Relaxed surfaces of AuInO2 (R-3m)

Miller indices refer to the conventional cell with roughly a = 3.3 Å, c = 18.4 Å. A slab's termination, or an adsorbate's site, needn't be the most stable one. Unless it was free, the lattice is the bulk crystal's, which may come from another functional.

A (01-12) slab (6 Au, 6 In and 12 O atoms), relaxed in r2SCAN+rVV10:
24
Lattice="3.2998 0 0 0 6.4653 0 0 0 29.1991" pbc="T T F"
O 0 2.897 7.206
In 1.65 1.796 7.84
Au 0 4.844 7.811
O 0 0.377 8.291
O 1.65 1.976 9.977
In 0 0.672 10.48
Au 1.65 3.923 10.577
O 1.65 5.888 11.105
O 0 1.139 12.622
Au 0 3.093 13.234
In 1.65 6.343 13.239
O 0 5.051 13.831
O 1.65 0.301 15.368
Au 1.65 2.259 15.965
In 0 5.474 15.96
O 1.65 4.213 16.577
O 0 5.929 18.094
Au 0 1.429 18.622
In 1.65 4.68 18.719
O 0 3.376 19.222
O 1.65 4.975 20.908
Au 1.65 0.508 21.388
In 0 3.556 21.359
O 1.65 2.455 21.993

A (01-15) slab (14 Au, 14 In and 28 O atoms), relaxed in r2SCAN+rVV10:
56
Lattice="6.5996 0 0 1.6499 7.801 0 0 0 30.1827" pbc="T T F"
O 3.321 4.491 8.107
Au 1.596 7.503 8.105
O 6.586 4.419 8.192
O 6.612 1.792 8.26
O 3.29 1.766 8.401
In 4.919 3.141 8.388
In 1.686 3.184 8.418
Au 3.366 5.983 9.448
Au 6.534 5.945 9.497
In 6.601 1.249 10.526
In 3.299 1.256 10.471
O 1.621 2.663 10.528
O 4.98 2.661 10.511
O 3.327 7.619 10.688
O 6.567 7.615 10.695
Au 4.971 4.299 11.726
Au 1.631 4.279 11.773
O 6.599 0.944 12.693
O 3.299 0.962 12.676
In 3.306 7.358 12.837
In 6.592 7.363 12.845
O 1.649 5.942 12.957
O 4.95 5.935 12.95
Au 3.305 2.57 13.932
Au 6.594 2.561 13.948
O 3.303 7.011 14.983
O 6.596 7.01 14.988
In 1.65 5.595 15.091
In 4.95 5.595 15.091
O 3.303 4.18 15.195
O 6.596 4.179 15.2
Au 1.655 0.828 16.235
Au 4.944 0.819 16.251
O 1.651 5.248 17.226
O 4.949 5.255 17.232
In 3.307 3.826 17.338
In 6.593 3.832 17.346
O 1.65 2.445 17.489
O 4.95 2.427 17.507
Au 1.669 6.911 18.41
Au 4.929 6.89 18.457
O 3.332 3.575 19.488
O 6.573 3.571 19.495
O 3.269 0.728 19.671
O 6.628 0.726 19.654
In 1.649 2.14 19.656
In 4.95 2.132 19.712
Au 3.365 5.245 20.686
Au 6.533 5.207 20.735
In 3.33 0.247 21.795
In 6.564 0.205 21.765
O 4.959 1.623 21.781
O 1.637 1.597 21.923
O 3.313 6.771 21.991
Au 1.704 3.687 22.078
O 6.579 6.699 22.076
